Relaxed structures: Mg7NiO8

In Mg7NiO8, one Mg atom in 28 (site 3 of 4) was replaced by Cu or In. All runs used one cell of 64 atoms, in which the atoms and the lattice relaxed.

Mg7NiO8 (P4/mmm), spin-polarized, relaxed in r2SCAN+rVV10:
{"group": "P4/mmm", "cell": {"a": 4.192, "c": 8.376}, "sites": [["Mg", "1a", 0, 0, 0], ["Mg", "1b", 0, 0, 0.5], ["Mg", "1c", 0.5, 0.5, 0], ["Mg", "4i", 0, 0.5, 0.2515], ["Ni", "1d", 0.5, 0.5, 0.5], ["O", "2e", 0, 0.5, 0.5], ["O", "2f", 0, 0.5, 0], ["O", "2g", 0, 0, 0.2508], ["O", "2h", 0.5, 0.5, 0.2494]]}

Mg7NiO8 (P4/mmm), spin-polarized, relaxed in HISS:
{"group": "P4/mmm", "cell": {"a": 4.185, "c": 8.362}, "sites": [["Mg", "1a", 0, 0, 0], ["Mg", "1b", 0, 0, 0.5], ["Mg", "1c", 0.5, 0.5, 0], ["Mg", "4i", 0, 0.5, 0.2511], ["Ni", "1d", 0.5, 0.5, 0.5], ["O", "2e", 0, 0.5, 0.5], ["O", "2f", 0, 0.5, 0], ["O", "2g", 0, 0, 0.2507], ["O", "2h", 0.5, 0.5, 0.2496]]}

Mg7NiO8 (P4/mmm), spin-polarized, relaxed in HSE06:
{"group": "P4/mmm", "cell": {"a": 4.199, "c": 8.39}, "sites": [["Mg", "1a", 0, 0, 0], ["Mg", "1b", 0, 0, 0.5], ["Mg", "1c", 0.5, 0.5, 0], ["Mg", "4i", 0, 0.5, 0.2513], ["Ni", "1d", 0.5, 0.5, 0.5], ["O", "2e", 0, 0.5, 0.5], ["O", "2f", 0, 0.5, 0], ["O", "2g", 0, 0, 0.2507], ["O", "2h", 0.5, 0.5, 0.2495]]}

Cu substituting for Mg (site 3 of 4) in Mg7NiO8 (P4/mmm), 1 in 28, spin-polarized, relaxed in r2SCAN (doubtful):
{"group": "I4/mmm", "cell": {"a": 8.419, "c": 16.722}, "sites": [["Cu", "2b", 0, 0, 0.5], ["Mg", "2a", 0, 0, 0], ["Mg", "4c", 0, 0.5, 0], ["Mg", "8f", 0.25, 0.25, 0.25], ["Mg", "8h", 0.2494, 0.2494, 0.5], ["Mg", "16n", 0, 0.25, 0.1256], ["Mg", "16n", 0, 0.2504, 0.3752], ["Ni", "4d", 0, 0.5, 0.25], ["Ni", "4e", 0, 0, 0.25], ["O", "4e", 0, 0, 0.1254], ["O", "4e", 0, 0, 0.3777], ["O", "8g", 0, 0.5, 0.1255], ["O", "8i", 0, 0.2491, 0], ["O", "8j", 0, 0.2571, 0.5], ["O", "16m", 0.2498, 0.2498, 0.3746], ["O", "16n", 0, 0.249, 0.2504]]}

Cu substituting for Mg (site 3 of 4) in Mg7NiO8 (P4/mmm), 1 in 28, spin-polarized, relaxed in PBEsol (doubtful):
{"group": "I4/mmm", "cell": {"a": 8.401, "c": 16.776}, "sites": [["Cu", "2a", 0, 0, 0], ["Mg", "2b", 0, 0, 0.5], ["Mg", "4c", 0, 0.5, 0], ["Mg", "8f", 0.25, 0.25, 0.25], ["Mg", "8h", 0.2487, 0.2487, 0], ["Mg", "16n", 0, 0.249, 0.1257], ["Mg", "16n", 0, 0.2507, 0.374], ["Ni", "4d", 0, 0.5, 0.25], ["Ni", "4e", 0, 0, 0.2511], ["O", "4e", 0, 0, 0.1318], ["O", "4e", 0, 0, 0.3733], ["O", "8g", 0, 0.5, 0.1258], ["O", "8i", 0, 0.2543, 0], ["O", "8j", 0, 0.2492, 0.5], ["O", "16m", 0.2497, 0.2497, 0.1254], ["O", "16n", 0, 0.2508, 0.2501]]}

Cu substituting for Mg (site 3 of 4) in Mg7NiO8 (P4/mmm), 1 in 28, spin-polarized, relaxed in r2SCAN+rVV10 (doubtful):
{"group": "I4/mmm", "cell": {"a": 8.399, "c": 16.688}, "sites": [["Cu", "2a", 0, 0, 0], ["Mg", "2b", 0, 0, 0.5], ["Mg", "4c", 0, 0.5, 0], ["Mg", "8f", 0.25, 0.25, 0.25], ["Mg", "8h", 0.2493, 0.2493, 0], ["Mg", "16n", 0, 0.25, 0.3744], ["Mg", "16n", 0, 0.2504, 0.1248], ["Ni", "4d", 0, 0.5, 0.25], ["Ni", "4e", 0, 0, 0.25], ["O", "4e", 0, 0, 0.1225], ["O", "4e", 0, 0, 0.3747], ["O", "8g", 0, 0.5, 0.1255], ["O", "8i", 0, 0.2571, 0], ["O", "8j", 0, 0.2491, 0.5], ["O", "16m", 0.2498, 0.2498, 0.1254], ["O", "16n", 0, 0.249, 0.2496]]}

In substituting for Mg (site 3 of 4) in Mg7NiO8 (P4/mmm), 1 in 28, spin-polarized, relaxed in r2SCAN:
{"group": "I4/mmm", "cell": {"a": 8.452, "c": 16.87}, "sites": [["In", "2a", 0, 0, 0], ["Mg", "2b", 0, 0, 0.5], ["Mg", "4c", 0, 0.5, 0], ["Mg", "8f", 0.25, 0.25, 0.25], ["Mg", "8h", 0.2457, 0.2457, 0.5], ["Mg", "16n", 0, 0.2497, 0.3734], ["Mg", "16n", 0, 0.2542, 0.1292], ["Ni", "4d", 0, 0.5, 0.25], ["Ni", "4e", 0, 0, 0.2525], ["O", "4e", 0, 0, 0.1263], ["O", "4e", 0, 0, 0.3775], ["O", "8g", 0, 0.5, 0.1231], ["O", "8i", 0, 0.2544, 0], ["O", "8j", 0, 0.25, 0.5], ["O", "16m", 0.2492, 0.2492, 0.1249], ["O", "16n", 0, 0.2501, 0.2507]]}

In substituting for Mg (site 3 of 4) in Mg7NiO8 (P4/mmm), 1 in 28, spin-polarized, relaxed in PBEsol:
{"group": "I4/mmm", "cell": {"a": 8.451, "c": 16.903}, "sites": [["In", "2b", 0, 0, 0.5], ["Mg", "2a", 0, 0, 0], ["Mg", "4c", 0, 0.5, 0], ["Mg", "8f", 0.25, 0.25, 0.25], ["Mg", "8h", 0.2459, 0.2459, 0], ["Mg", "16n", 0, 0.2497, 0.1269], ["Mg", "16n", 0, 0.2539, 0.3705], ["Ni", "4d", 0, 0.5, 0.25], ["Ni", "4e", 0, 0, 0.2473], ["O", "4e", 0, 0, 0.1229], ["O", "4e", 0, 0, 0.3733], ["O", "8g", 0, 0.5, 0.1234], ["O", "8i", 0, 0.25, 0], ["O", "8j", 0, 0.2546, 0.5], ["O", "16m", 0.2491, 0.2491, 0.3751], ["O", "16n", 0, 0.25, 0.2492]]}

In substituting for Mg (site 3 of 4) in Mg7NiO8 (P4/mmm), 1 in 28, spin-polarized, relaxed in r2SCAN+rVV10:
{"group": "I4/mmm", "cell": {"a": 8.432, "c": 16.834}, "sites": [["In", "2b", 0, 0, 0.5], ["Mg", "2a", 0, 0, 0], ["Mg", "4c", 0, 0.5, 0], ["Mg", "8f", 0.25, 0.25, 0.25], ["Mg", "8h", 0.2457, 0.2457, 0], ["Mg", "16n", 0, 0.2497, 0.1266], ["Mg", "16n", 0, 0.2541, 0.3708], ["Ni", "4d", 0, 0.5, 0.25], ["Ni", "4e", 0, 0, 0.2475], ["O", "4e", 0, 0, 0.1225], ["O", "4e", 0, 0, 0.3737], ["O", "8g", 0, 0.5, 0.1231], ["O", "8i", 0, 0.25, 0], ["O", "8j", 0, 0.2545, 0.5], ["O", "16m", 0.2491, 0.2491, 0.3751], ["O", "16n", 0, 0.2501, 0.2493]]}
